Relaxed structures from a DFT study of these cases:
- a Ga vacancy near the interface of amorphous Al2O3 on amorphous InGaZnO4
- a Ga vacancy with added H near the interface of amorphous Al2O3 on amorphous InGaZnO4

They can include metastable forms and reference structures, such as a clean host or a free molecule. Learned potentials proposed many of the starting structures, and made any amorphous part.

A periodic cell (Al52Ga19HIn20O158Zn20, charge +4), relaxed in r2SCAN:
270
Lattice="11 0 0 0 11 0 0 0 25.6374" pbc="T T T"
O 7.547 9.51 0.246
Ga 8.305 3.732 0.305
O 0.26 9.93 0.272
In 2.592 3.938 0.537
Zn 6.904 0.276 0.703
Zn 3.548 0.471 0.682
O 5.676 7.207 0.656
In 9.385 9.094 1.028
Ga 5.711 5.319 1.058
In 10.949 6.139 1.125
In 3.575 7.52 1.121
O 5.831 3.251 1.169
O 9 5.265 1.164
O 1.388 7.719 1.153
O 3.856 5.371 1.418
O 9.098 2.601 1.589
Zn 10.976 2.914 1.651
O 0.465 0.992 1.787
O 3.232 2.126 1.771
O 3.278 9.864 1.763
Zn 1.412 9.618 1.871
O 0.971 4.47 2.159
O 5.731 0.273 2.382
Ga 5.487 2.108 2.504
O 9.61 7.539 2.502
O 8.772 10.594 2.489
O 6.403 5.602 2.855
Zn 8.443 5.82 2.976
Ga 10.347 0.332 3.062
O 4.316 7.743 3.134
Zn 8.654 2.904 3.403
Ga 2.744 1.97 3.538
O 0.348 9.738 3.53
In 4.218 9.911 3.637
O 6.963 2.161 3.716
O 1.02 6.723 3.712
Zn 4.907 4.762 3.827
Ga 1.344 4.887 3.943
Ga 10.676 7.964 3.936
O 4.473 2.744 3.978
In 7.35 0.01 4.069
Zn 2.845 7.132 4.223
In 6.087 7.396 4.265
O 1.519 3.009 4.371
O 9.345 4.408 4.354
O 9.972 1.409 4.502
O 2.885 0.433 4.574
O 3.176 5.21 4.586
O 6.017 9.479 4.576
O 7.989 6.874 4.946
Zn 1.466 10.03 5.119
O 2.913 8.785 5.197
Ga 5.773 2.526 5.388
Zn 10.791 3.138 5.423
O 6.203 4.329 5.449
O 10.601 8.149 5.738
O 8.503 10.09 5.692
O 6.731 1.105 5.94
O 0.767 4.906 5.873
In 8.236 5 6.011
O 5.238 6.936 6.141
In 2.675 4.026 6.352
In 9.828 0.512 6.477
In 8.654 8.174 6.598
O 4.282 2.553 6.707
Zn 0.277 6.557 6.674
Zn 2.806 0.881 6.764
O 0.824 10.646 6.849
O 9.712 2.646 7.026
In 3.769 8.084 6.981
Zn 5.554 5.268 7.097
O 1.589 2.441 7.173
O 4.372 10.279 7.223
In 6.589 10.615 7.281
O 9.385 6.252 7.403
O 1.682 7.573 7.673
O 3.717 5.223 7.771
O 7.247 4.484 7.907
O 7.116 8.736 7.955
O 8.52 0.404 8.138
Ga 0.902 9.206 8.057
Ga 4.514 2.317 8.535
In 8.021 2.512 8.492
O 6.138 1.526 8.719
In 0.219 2.978 8.656
O 10.165 9.005 8.696
O 3.336 0.965 8.999
O 4.272 8.264 9.03
Zn 8.622 5.451 9.069
Ga 4.062 10.22 9.071
H 1.856 6.768 9.194
O 2.081 9.696 9.454
O 0.019 1.15 9.628
O 9.436 3.733 9.622
Ga 3.505 5.107 9.578
In 6.243 8.084 9.779
O 1.71 3.952 9.891
O 4.282 3.422 9.998
In 9.427 10.938 9.962
Zn 1.722 0.495 10.068
O 2.235 6.494 10.09
O 8.043 7.065 10.134
Ga 9.729 7.942 10.129
O 5.16 6.071 10.15
O 5.55 10.138 10.305
Zn 2.971 8.207 10.535
Zn 6.238 1.003 10.639
O 8.1 1.454 10.597
O 10.391 6.485 10.948
Ga 2.861 2.983 11.158
O 9.663 9.4 11.32
In 0.916 5.233 11.534
O 5.537 5.738 11.499
O 2.195 1.405 11.695
In 9.181 2.767 11.754
Zn 8.636 6.291 12.029
O 3.334 9.238 12.044
O 5.168 1.211 12.214
O 2.907 4.479 12.233
O 5.9 7.902 12.182
O 10.993 3.517 12.305
O 5.005 6.738 12.306
O 8.203 4.526 12.389
Zn 4.963 10.247 12.384
O 10.124 0.981 12.806
Ga 0.919 1.347 13.031
Ga 9.837 9.12 13.146
O 8.469 7.812 13.268
O 0.572 8.306 13.377
Ga 2.134 9.311 13.357
Ga 5.933 2.041 13.621
O 0.475 5.626 13.598
O 7.78 2.202 13.713
Zn 3.991 4.455 13.775
O 5.825 3.868 13.887
Ga 6.8 8.302 13.885
Al 7.741 4.082 14.028
O 6.267 10.079 13.972
O 1.566 10.893 14.01
Al 0.063 3.997 14.124
O 1.112 2.584 14.318
Al 0.588 7.002 14.619
O 9.573 9.967 14.72
In 9.302 1.079 14.817
O 9.426 3.769 14.855
O 7.495 5.639 14.971
O 3.154 9.139 14.95
O 5.321 1.433 15.304
O 4.154 5.798 15.274
O 5.74 7.621 15.294
O 2.044 6.808 15.534
Al 3.729 7.563 15.56
Al 6.185 10.897 15.583
O 3.182 3.508 15.673
O 10.255 7.248 15.703
Al 2.092 10.466 15.726
Al 5.872 5.727 15.793
O 0.72 4.313 16.015
Al 1.421 2.54 16.075
Al 2.426 5.106 16.08
Al 8.664 6.506 16.071
O 7.791 0.332 16.186
Al 9.905 8.996 16.223
O 2.371 1.08 16.301
O 8.197 8.266 16.317
O 0.605 9.649 16.349
O 10.583 1.901 16.443
Al 4.645 2.755 16.376
Al 9.77 3.55 16.691
O 5.792 4.118 16.675
O 5.534 9.748 16.755
Al 6.567 8.246 16.968
O 8.916 5.131 17.174
O 8.069 2.796 17.254
O 6.67 6.402 17.359
O 3.943 7.699 17.366
Al 7.276 4.324 17.634
O 2.806 10.177 17.596
Al 7.879 1.131 17.771
O 2.518 5.274 17.829
O 4.347 2.018 17.924
Al 4.267 9.354 17.921
O 1.579 2.641 18.02
Al 2.69 1.126 18.147
Al 1.055 9.611 18.066
Al 2.744 6.895 18.443
O 10.175 9.117 18.406
O 10.333 3.522 18.484
O 6.476 0.517 18.649
Al 10.908 1.8 18.633
O 1.394 7.984 18.585
O 9.349 0.798 18.699
Al 1.165 4.335 18.661
O 6.743 8.52 18.726
O 0.94 0.236 18.786
O 0.123 5.771 18.849
Al 9.464 5.066 19.215
Al 7.209 6.79 19.167
O 7.475 4.771 19.331
O 8.954 6.867 19.295
Al 10.705 7.452 19.256
Al 5.154 1.544 19.483
Al 9.485 10.293 19.617
O 4.566 9.361 19.677
Al 6.396 9.984 19.843
O 3.389 0.907 19.853
O 3.475 6.746 20.014
O 0.476 1.929 20.413
O 1.881 4.271 20.355
O 5.962 6.409 20.374
O 6.017 2.828 20.463
O 8.022 10.188 20.515
Al 0.994 0.212 20.704
Al 6.162 4.642 20.822
Al 4.866 7.774 20.818
O 2.099 9.789 20.837
O 5.592 0.382 20.9
O 9.786 4.741 20.934
O 0.128 7.5 20.981
O 10.483 10.344 21.029
Al 3.781 10.513 20.97
Al 2.953 5.481 21.124
Al 1.29 3.012 21.483
O 6.225 8.81 21.479
O 4.388 4.581 21.667
Al 6.619 1.693 21.84
Al 0.058 5.813 21.823
Al 1.68 8.2 21.784
O 3.614 8.272 22.045
O 1.817 6.301 22.191
Al 7.617 9.648 22.159
O 8.286 2.367 22.266
O 7.21 4.874 22.316
Al 8.903 4.216 22.404
O 0.996 0.496 22.515
O 2.683 2.474 22.51
O 0.411 3.975 22.64
O 3.874 10.969 22.768
Al 4.137 3.376 22.941
Al 10.623 10.259 22.854
O 7.013 0.133 23.029
O 9.088 9.104 22.994
O 5.609 2.411 23.146
O 9.781 5.96 23.089
Al 2.462 0.868 23.316
O 0.788 8.888 23.282
O 5.044 6.475 23.603
Al 6.598 5.787 23.716
Al 4.147 7.938 23.672
Al 5.361 10.864 23.75
Al 9.284 7.483 23.764
Al 8.71 1.727 23.883
O 10.023 0.551 24.198
O 9.339 3.547 24.24
O 7.59 7.198 24.218
Al 0.13 3.929 24.346
O 5.36 9.16 24.262
O 4.05 3.486 24.713
O 2.845 8.094 24.821
O 2.15 0.52 24.979
Al 5.714 2.662 25.029
Al 1.052 8.419 25.022
O 6.713 4.639 25.11
O 7.497 1.974 25.189
O 1.026 5.156 25.212
O 10.278 7.674 25.229
Al 6.546 8.247 25.21
O 5.191 0.825 25.255
O 0.641 2.588 25.383
Al 0.451 0.754 25.52

A periodic cell (Al52Ga19HIn20O158Zn20, charge +4), relaxed in r2SCAN:
270
Lattice="11 0 0 0 11 0 0 0 25.6374" pbc="T T T"
O 7.555 9.524 0.245
Ga 8.302 3.744 0.31
O 0.263 9.944 0.265
In 2.587 3.956 0.533
O 5.664 7.208 0.605
Zn 6.912 0.291 0.705
Zn 3.55 0.509 0.688
In 9.394 9.111 1.032
Ga 5.71 5.331 1.052
O 8.983 5.296 1.123
In 10.943 6.157 1.114
In 3.575 7.533 1.113
O 1.392 7.737 1.141
O 5.846 3.271 1.166
O 3.855 5.388 1.399
O 9.103 2.627 1.597
Zn 10.984 2.932 1.66
O 0.457 1.006 1.78
O 3.212 2.164 1.75
O 3.283 9.898 1.76
Zn 1.419 9.635 1.866
O 0.959 4.509 2.141
O 5.747 0.303 2.38
Ga 5.549 2.14 2.518
O 9.611 7.548 2.49
O 8.776 10.611 2.489
O 6.403 5.624 2.84
Zn 8.449 5.805 2.963
Ga 10.352 0.347 3.065
O 4.336 7.761 3.106
Zn 8.719 2.909 3.442
Ga 2.762 2.009 3.524
O 0.349 9.753 3.518
In 4.212 9.936 3.638
O 7.006 2.182 3.728
O 1.029 6.752 3.704
Zn 4.916 4.795 3.843
Ga 1.317 4.91 3.937
Ga 10.675 7.978 3.926
O 4.495 2.765 3.96
In 7.347 0.037 4.06
Zn 2.86 7.153 4.203
In 6.1 7.424 4.248
O 1.502 3.034 4.305
O 9.354 4.478 4.304
O 9.986 1.423 4.511
O 2.88 0.485 4.583
O 3.171 5.23 4.578
O 6.013 9.51 4.579
O 7.979 6.89 4.96
O 2.935 8.836 5.129
Zn 1.467 10.053 5.111
Ga 5.755 2.558 5.404
O 6.207 4.349 5.442
Zn 10.946 3.054 5.536
O 10.579 8.178 5.721
O 8.461 10.103 5.699
O 0.765 4.937 5.856
O 6.703 1.137 5.951
In 8.279 4.995 5.995
O 5.213 6.948 6.096
In 2.681 4.133 6.394
In 9.784 0.524 6.479
In 8.653 8.166 6.594
Zn 2.759 0.967 6.722
O 4.234 2.605 6.705
Zn 0.298 6.594 6.673
O 0.792 10.697 6.821
In 3.759 8.104 6.947
O 9.662 2.673 7.021
O 1.491 2.519 7.082
Zn 5.578 5.314 7.086
O 4.392 10.268 7.203
In 6.57 10.578 7.214
O 9.412 6.257 7.405
O 1.716 7.673 7.513
O 3.754 5.27 7.809
O 7.254 4.521 7.88
O 7.116 8.72 7.939
Ga 0.893 9.225 7.998
O 8.459 0.412 8.127
Ga 4.472 2.378 8.54
In 7.98 2.53 8.474
O 6.098 1.609 8.736
In 0.167 3.002 8.668
O 10.171 9.008 8.689
O 3.29 0.987 8.916
O 4.259 8.259 9.017
Ga 4.032 10.221 9.035
Zn 8.599 5.476 9.061
O 2.067 9.708 9.411
O 10.966 1.142 9.581
O 9.37 3.735 9.634
Ga 3.553 5.234 9.627
In 6.235 8.084 9.751
O 1.613 3.876 9.915
In 9.389 10.909 9.925
Zn 1.678 0.509 9.996
O 4.219 3.475 10.007
O 5.327 6.043 10.126
O 8.061 7.092 10.139
Ga 9.77 7.924 10.123
O 5.531 10.171 10.257
Zn 2.814 8.124 10.39
Zn 6.221 1.044 10.615
O 8.096 1.423 10.617
O 2.442 6.333 10.555
O 10.398 6.481 10.985
Ga 2.8 2.957 11.126
O 9.69 9.398 11.312
O 5.57 5.777 11.523
In 0.965 5.231 11.556
O 2.183 1.331 11.659
In 9.188 2.763 11.719
Zn 8.655 6.283 12.02
O 3.288 9.216 11.962
O 5.181 1.194 12.222
O 4.973 6.795 12.25
O 5.874 7.967 12.164
Zn 4.922 10.241 12.233
O -0.001 3.468 12.332
O 2.799 4.223 12.43
O 8.227 4.514 12.413
O 10.142 0.916 12.822
Ga 0.918 1.38 12.994
Ga 9.79 9.157 13.14
Ga 2.031 9.357 13.175
O 8.438 7.831 13.272
O 0.541 8.328 13.398
Ga 5.947 2.008 13.633
O 0.412 5.618 13.614
O 7.79 2.166 13.722
Zn 4.007 4.337 13.801
O 5.855 3.84 13.938
Ga 6.763 8.294 13.865
Al 7.764 4.048 14.038
O 6.099 10.035 14.036
O 1.652 10.89 14.014
Al 0.063 3.975 14.131
O 1.048 2.517 14.372
Al 0.58 6.996 14.613
H 4.156 9.565 14.641
O 9.57 9.968 14.744
In 9.341 1.096 14.826
O 9.431 3.711 14.886
O 3.316 9.127 14.9
O 7.518 5.61 14.979
O 5.322 1.414 15.329
O 4.166 5.718 15.312
O 5.72 7.572 15.283
O 2.083 6.834 15.479
Al 3.787 7.454 15.585
Al 6.213 10.903 15.627
O 3.174 3.471 15.711
O 10.268 7.239 15.727
Al 2.047 10.506 15.741
Al 5.896 5.656 15.79
O 0.738 4.319 16.01
Al 1.431 2.55 16.105
Al 2.434 5.092 16.075
Al 8.675 6.488 16.075
O 7.816 0.325 16.199
Al 9.897 8.98 16.235
O 2.372 1.084 16.329
O 8.188 8.243 16.312
O 0.628 9.61 16.328
Al 4.646 2.73 16.404
O 10.598 1.888 16.512
Al 9.762 3.53 16.721
O 5.804 4.078 16.706
O 5.527 9.716 16.745
Al 6.564 8.21 16.97
O 8.918 5.117 17.185
O 8.077 2.78 17.284
O 6.665 6.375 17.358
O 3.949 7.675 17.372
O 2.811 10.138 17.547
Al 7.282 4.305 17.66
Al 7.888 1.115 17.792
O 2.512 5.281 17.823
O 4.345 1.994 17.948
Al 4.272 9.334 17.931
O 1.593 2.65 18.037
Al 1.066 9.595 18.063
Al 2.687 1.129 18.176
O 10.182 9.116 18.383
O 10.34 3.522 18.501
Al 2.749 6.883 18.466
O 6.473 0.489 18.64
Al 10.91 1.793 18.62
O 1.399 7.973 18.584
O 9.355 0.786 18.715
Al 1.167 4.335 18.672
O 6.739 8.5 18.721
O 0.961 0.23 18.766
O 0.124 5.769 18.846
Al 9.469 5.063 19.227
Al 7.211 6.775 19.174
O 7.487 4.764 19.346
O 8.956 6.867 19.291
Al 10.708 7.444 19.257
Al 5.156 1.516 19.501
Al 9.487 10.278 19.62
O 4.566 9.342 19.678
O 3.388 0.872 19.867
Al 6.396 9.96 19.85
O 3.477 6.738 20.034
O 0.486 1.922 20.401
O 1.879 4.275 20.361
O 5.96 6.391 20.369
O 6.026 2.81 20.459
O 8.025 10.168 20.511
Al 1.001 0.208 20.7
Al 6.161 4.626 20.829
Al 4.876 7.752 20.843
O 2.083 9.773 20.817
O 5.6 0.36 20.902
O 9.792 4.743 20.943
O 0.129 7.493 20.979
O 10.489 10.34 21.022
Al 3.774 10.466 20.992
Al 2.956 5.472 21.142
Al 1.287 3.007 21.484
O 6.237 8.793 21.473
O 4.39 4.559 21.66
Al 6.63 1.681 21.844
Al 0.065 5.811 21.836
Al 1.674 8.203 21.785
O 3.619 8.326 22.035
O 1.827 6.314 22.199
Al 7.619 9.644 22.163
O 8.291 2.368 22.262
O 7.209 4.874 22.313
Al 8.9 4.222 22.41
O 1.003 0.495 22.505
O 2.682 2.473 22.504
O 0.424 3.985 22.639
O 3.874 10.975 22.773
Al 4.139 3.363 22.94
Al 10.624 10.265 22.855
O 7.017 0.133 23.023
O 9.094 9.109 22.991
O 5.61 2.397 23.142
O 9.783 5.965 23.091
Al 2.461 0.872 23.318
O 0.79 8.895 23.277
O 5.046 6.507 23.506
Al 6.588 5.803 23.702
Al 4.154 7.968 23.664
Al 9.285 7.489 23.766
Al 5.365 10.888 23.754
Al 8.722 1.743 23.885
O 10.029 0.562 24.189
O 9.341 3.556 24.23
O 7.587 7.211 24.203
Al 0.13 3.942 24.346
O 5.372 9.18 24.253
O 4.053 3.495 24.705
O 2.852 8.11 24.809
O 2.151 0.533 24.979
Al 5.721 2.682 25.028
Al 1.057 8.433 25.02
O 6.694 4.645 25.086
O 7.505 1.987 25.186
O 1.028 5.176 25.196
O 10.281 7.691 25.224
Al 6.557 8.268 25.203
O 5.198 0.844 25.259
O 0.638 2.602 25.379
Al 0.453 0.769 25.524

A periodic cell (Al52Ga19HIn20O158Zn20, charge +4), relaxed in r2SCAN:
270
Lattice="11 0 0 0 11 0 0 0 25.6374" pbc="T T T"
O 7.541 9.516 0.227
Ga 8.311 3.72 0.262
O 0.282 9.925 0.27
In 2.606 3.93 0.544
O 5.645 7.211 0.605
Zn 6.922 0.28 0.728
Zn 3.565 0.444 0.701
Ga 5.709 5.328 1.016
In 9.391 9.124 0.979
O 9.023 5.252 1.094
In 10.962 6.131 1.119
In 3.583 7.542 1.131
O 5.829 3.261 1.156
O 1.397 7.711 1.159
O 3.863 5.369 1.449
O 9.102 2.607 1.554
Zn 10.977 2.896 1.646
O 0.472 0.977 1.795
O 3.244 2.127 1.774
O 3.277 9.842 1.78
Zn 1.406 9.619 1.897
O 0.982 4.435 2.194
O 5.712 0.273 2.384
O 9.553 7.52 2.414
O 8.76 10.624 2.433
Ga 5.47 2.112 2.484
O 6.403 5.675 2.791
Zn 8.379 5.849 2.849
Ga 10.337 0.32 3.069
O 4.311 7.764 3.166
Zn 8.65 2.955 3.354
Ga 2.765 1.978 3.542
O 0.295 9.692 3.514
O 6.982 2.165 3.654
Zn 4.885 4.813 3.735
O 0.963 6.728 3.703
In 4.19 9.923 3.682
Ga 10.539 7.916 3.882
O 4.494 2.783 3.971
Ga 1.36 4.906 3.954
In 7.339 0.009 4.052
Zn 2.788 7.192 4.18
O 9.349 4.478 4.308
O 9.97 1.505 4.428
In 6.06 7.424 4.353
O 2.869 0.414 4.518
O 1.598 3.013 4.489
O 3.175 5.274 4.559
O 5.989 9.515 4.631
O 8.043 7.044 4.891
O 6.34 4.433 5.25
Ga 5.904 2.629 5.311
Zn 10.699 3.253 5.306
Zn 1.22 9.532 5.263
O 2.958 8.743 5.351
O 8.689 10.126 5.496
O 10.644 8.163 5.683
O 6.768 1.141 5.891
O 0.782 4.902 5.907
In 8.218 5.178 5.933
O 5.32 6.846 6.23
In 2.711 4 6.295
In 9.824 0.584 6.41
Zn 2.602 0.687 6.484
In 8.653 8.329 6.592
O 4.63 3.083 6.731
Zn 0.231 6.545 6.716
O 0.803 10.662 6.811
O 9.993 2.624 7.029
Zn 5.502 5.035 7.051
In 3.576 7.581 7.063
O 4.238 0.011 7.437
O 9.343 6.371 7.37
In 6.448 10.838 7.399
O 2.167 2.348 7.493
O 3.507 5.465 7.692
O 1.532 7.639 7.659
O 7.324 4.477 7.805
O 7.074 8.931 7.876
O 8.502 0.502 8.066
Ga 0.853 9.272 8.107
Ga 4.305 2.182 8.346
In 8.022 2.57 8.493
O 10.081 9.055 8.644
O 6.092 1.629 8.689
In 0.348 2.889 8.67
O 4.205 8.42 8.889
Zn 8.651 5.459 9.016
Ga 3.963 10.316 9.159
Ga 3.337 5.14 9.495
O 2.039 9.732 9.464
O 0.033 1.047 9.563
O 9.48 3.736 9.583
In 6.199 8.143 9.643
O 3.49 1.102 9.704
O 4.284 3.544 9.728
O 1.717 3.86 9.949
In 9.352 10.957 9.908
O 5.177 6.18 9.999
O 8.001 7.106 10.033
Ga 9.696 7.954 10.081
Zn 1.626 0.379 10.32
O 5.579 10.158 10.26
Zn 2.893 8.116 10.455
Zn 6.156 1.094 10.577
O 8.068 1.482 10.582
O 2.436 6.325 10.576
Ga 3.091 2.663 10.92
O 10.313 6.496 10.939
O 9.68 9.418 11.27
O 5.471 5.824 11.352
In 0.891 5.247 11.458
In 9.164 2.798 11.74
O 2.09 1.427 11.81
H 4.133 4.541 11.862
Zn 8.5 6.285 11.92
O 3.275 9.34 11.922
O 5.852 7.952 12.141
O 5.168 1.249 12.214
O 3.378 4.053 12.241
O 4.924 6.843 12.196
O 10.914 3.645 12.331
Zn 4.966 10.256 12.308
O 8.11 4.525 12.354
O 10.102 1.06 12.824
Ga 0.885 1.357 13.136
Ga 9.827 9.038 13.073
O 8.406 7.795 13.197
O 0.592 8.289 13.329
Ga 2.146 9.346 13.303
Ga 5.949 2.041 13.636
O 0.852 5.574 13.604
O 7.792 2.223 13.751
Ga 6.747 8.296 13.847
O 5.834 3.861 13.939
Al 7.733 4.105 14.026
O 6.237 10.081 13.961
Al 0.096 4.053 14.117
Zn 3.925 4.201 14.057
O 1.487 10.857 14.056
O 1.168 2.662 14.327
Al 0.677 6.993 14.57
O 9.544 9.933 14.621
In 9.264 1.044 14.804
O 9.446 3.912 14.835
O 3.125 9.124 14.924
O 7.454 5.645 14.973
O 5.317 1.429 15.326
O 4.11 5.789 15.31
O 5.723 7.615 15.29
O 10.24 7.206 15.532
Al 3.712 7.565 15.584
Al 6.167 10.879 15.581
O 2.015 6.854 15.663
Al 2.045 10.427 15.75
O 3.177 3.494 15.768
Al 5.842 5.723 15.812
Al 8.683 6.464 16.012
Al 1.378 2.529 16.102
O 0.71 4.321 16.076
Al 2.391 5.13 16.142
Al 9.891 8.946 16.071
O 7.784 0.292 16.188
O 2.312 1.054 16.316
O 8.227 8.22 16.327
O 10.546 1.918 16.362
Al 4.66 2.724 16.441
O 0.536 9.618 16.378
Al 9.769 3.569 16.672
O 5.77 4.111 16.713
O 5.528 9.732 16.76
Al 6.579 8.233 16.972
O 8.06 2.79 17.22
O 8.906 5.141 17.176
O 6.637 6.398 17.378
O 3.952 7.692 17.386
Al 7.277 4.321 17.635
O 2.768 10.141 17.592
Al 7.879 1.125 17.765
O 2.523 5.262 17.884
Al 4.253 9.35 17.926
O 4.313 1.97 17.955
O 1.545 2.623 18.041
Al 0.995 9.581 18.108
Al 2.648 1.089 18.168
O 10.306 3.508 18.486
Al 2.75 6.895 18.466
O 10.198 9.1 18.548
O 1.391 7.961 18.615
O 6.475 0.516 18.652
O 9.347 0.798 18.706
Al 10.894 1.805 18.698
Al 1.151 4.332 18.68
O 6.769 8.524 18.727
O 0.929 0.232 18.807
O 0.104 5.758 18.871
Al 9.452 5.051 19.244
Al 7.208 6.79 19.169
O 7.478 4.739 19.336
O 8.944 6.84 19.346
Al 10.691 7.442 19.306
Al 5.134 1.512 19.506
O 4.571 9.348 19.678
Al 9.483 10.304 19.66
Al 6.4 9.975 19.847
O 3.364 0.866 19.88
O 3.483 6.745 20.038
O 0.473 1.928 20.449
O 1.88 4.268 20.37
O 5.966 6.394 20.371
O 6.003 2.808 20.465
O 8.012 10.212 20.538
Al 1 0.208 20.732
Al 6.163 4.625 20.81
Al 4.879 7.759 20.83
O 2.072 9.765 20.843
O 5.588 0.36 20.913
O 9.802 4.703 20.957
O 0.122 7.471 21.026
Al 3.766 10.46 20.996
Al 2.962 5.473 21.134
O 10.468 10.382 21.075
Al 1.309 3.009 21.503
O 6.241 8.792 21.48
O 4.395 4.566 21.663
Al 6.617 1.676 21.833
Al 1.675 8.188 21.797
Al 0.076 5.784 21.854
O 3.625 8.316 22.04
O 1.843 6.303 22.213
Al 7.623 9.64 22.17
O 8.28 2.35 22.255
O 7.209 4.859 22.306
Al 8.892 4.192 22.407
O 1.014 0.493 22.542
O 2.7 2.464 22.518
O 0.462 3.991 22.661
O 3.88 10.963 22.782
Al 4.148 3.369 22.94
Al 10.63 10.257 22.879
O 7.031 0.133 23.043
O 9.093 9.094 23.006
O 5.608 2.388 23.149
O 9.786 5.933 23.109
Al 2.479 0.866 23.336
O 0.798 8.887 23.292
O 5.049 6.49 23.543
Al 6.597 5.793 23.69
Al 4.152 7.95 23.666
Al 9.293 7.468 23.761
Al 5.371 10.875 23.756
Al 8.695 1.689 23.868
O 10.021 0.535 24.213
O 9.35 3.518 24.213
O 7.593 7.194 24.21
O 5.365 9.168 24.25
Al 0.134 3.921 24.354
O 4.06 3.497 24.711
O 2.855 8.09 24.823
O 2.17 0.524 25
Al 5.715 2.655 25.027
Al 1.065 8.416 25.026
O 6.71 4.643 25.084
O 7.496 1.973 25.179
O 1.041 5.138 25.231
O 10.295 7.672 25.221
Al 6.549 8.253 25.19
O 5.196 0.825 25.268
O 0.649 2.58 25.387
Al 0.466 0.749 25.53
